Relaxed structures from a DFT study of As on Si's site next to F on O's site in SiO2 (P3221)

They can include metastable forms, forms that only their symmetry keeps from distorting, and reference structures, such as a clean host or a free molecule. Many lattices were held, and may come from another functional. Learned potentials proposed many of the starting structures, and made any amorphous part.

A supercell with the defect (1 As, 1 F, 95 O and 47 Si atoms, charge -1, net moment 1 μB), relaxed in HSE06:
144
Lattice="-12.2981 4.2602 0 -2.4596 -12.7805 0 7.3788 4.2602 10.8321" pbc="T T T"
Si -6.331 -10.538 0.021
Si -8.47 -6.257 0.029
Si -3.607 -6.235 0.022
Si -10.975 -2 0.007
Si -6.09 -1.973 0.047
Si -1.208 -2.033 0.031
O -3.015 -11.037 0.428
O -11.497 -6.381 0.408
O -6.914 -6.076 0.455
As -13.43 -6.997 0.604
O -2.124 -6.011 0.607
O -9.528 -1.734 0.665
O -4.624 -1.748 0.669
O -12.075 2.52 0.689
O -7.264 2.61 0.699
O -4.984 1.469 0.889
O -9.641 1.678 1.044
O -5.252 -10.067 1.1
O -4.547 -6.72 1.242
O -11.976 -2.49 1.17
O -2.193 -2.549 1.2
O -7.079 -2.408 1.245
O -9.163 -6.73 1.411
Si -3.923 -10.767 1.689
Si -10.752 -6.609 1.779
Si -6.062 -6.502 1.762
Si -1.143 -6.513 1.79
Si -3.646 -2.29 1.833
Si -11.017 2.016 1.79
Si -6.241 1.956 1.752
Si -8.562 -2.242 1.851
O -1.675 -7.873 2.443
O -4.178 -3.68 2.437
O -9.047 -3.647 2.45
O -6.826 0.633 2.444
O -1.818 0.605 2.429
O -6.603 -7.841 2.455
O 0.775 -3.611 2.472
O -11.228 -7.952 2.585
O -3.399 -9.786 2.869
O -10.922 -5.412 2.89
O -1.08 -5.39 2.949
O -6.116 -5.341 2.888
O 1.484 -1.129 2.929
O -5.894 3.038 2.89
O -3.587 -1.219 3.036
O -8.578 -1.171 3.063
Si -2.601 -8.584 3.549
Si -7.503 -8.561 3.572
Si -9.987 -4.313 3.584
Si -5.125 -4.288 3.592
Si -0.134 -4.275 3.619
Si -2.652 -0.046 3.628
Si -9.889 4.275 3.591
Si -7.639 -0.012 3.666
O -3.622 -7.511 4.204
O 1.438 1.174 4.156
O -8.507 -7.529 4.299
O -10.881 -3.176 4.303
O -1.07 -3.162 4.304
O -5.99 -3.127 4.292
O -3.606 1.051 4.317
O -8.549 1.114 4.365
O -9.042 -4.976 4.713
O -4.197 -4.997 4.701
O 0.831 -4.918 4.74
O -6.605 -0.617 4.745
O -1.645 -0.642 4.744
O -4.071 3.6 4.708
O -1.674 -9.146 4.75
O -9.137 3.635 4.87
Si -3.663 -6.371 5.345
Si -8.554 -6.346 5.394
Si 1.34 -6.284 5.427
Si -6.055 -1.974 5.419
Si -1.144 -2.009 5.428
Si -3.616 2.229 5.413
Si 1.321 2.244 5.355
Si -8.578 2.27 5.488
O -2.183 -6.133 5.937
O -7.079 -6.107 5.989
O -4.601 -1.689 6.046
O 2.759 2.493 6.036
O -7.093 2.575 6.037
O -9.526 -1.765 6.121
O 0.311 -1.763 6.076
O -2.156 2.426 6.057
O 0.313 1.702 6.501
O -4.631 -6.823 6.556
O 0.296 -6.724 6.576
O -7.05 -2.456 6.591
O -2.163 -2.489 6.578
O -4.639 1.814 6.587
O -7.091 6.025 6.6
O 2.766 -2.494 6.69
Si -6.087 -6.528 7.189
Si -1.19 -6.506 7.151
Si -3.619 -2.22 7.222
Si -1.117 1.955 7.2
Si -6.101 2.056 7.197
Si 3.75 2.055 7.23
Si -8.491 -2.246 7.271
Si 1.286 -2.231 7.275
O -4.179 -3.601 7.81
O -6.696 0.679 7.768
O -1.631 -7.875 7.869
O -8.973 -3.645 7.895
O 0.734 -3.589 7.935
O -1.6 0.602 7.921
O 3.225 0.711 7.944
O -4.15 4.896 7.887
O -1.228 -5.301 8.224
O -6.051 -5.346 8.271
O -1.025 3.116 8.316
O 3.804 3.243 8.32
O 3.871 -5.388 8.434
O -3.505 -1.099 8.363
O 1.354 -1.076 8.394
O -6.025 3.131 8.394
Si 2.338 -8.479 9.033
Si -5.141 -4.195 8.971
Si -0.312 -4.222 8.992
Si -7.555 0.089 8.994
Si -5.072 4.258 9.043
Si -0.122 4.258 8.997
Si -2.566 -0.012 9.073
Si 2.291 0.039 9.074
O -6.048 -3.062 9.639
O -1.071 5.38 9.635
O 1.5 -7.273 9.676
O -1.226 -3.08 9.662
O 3.768 -3.088 9.679
O -3.497 1.154 9.677
O -6.022 5.362 9.715
O 1.329 1.133 9.754
O -4.219 -4.929 10.071
F -6.491 -0.285 10.098
O 0.5 -4.931 10.177
O 3.242 -0.595 10.214
O -4.123 3.632 10.184
O 0.788 3.639 10.173
O 5.607 3.558 10.193
O -1.643 -0.604 10.259
Si -1.251 6.516 10.765
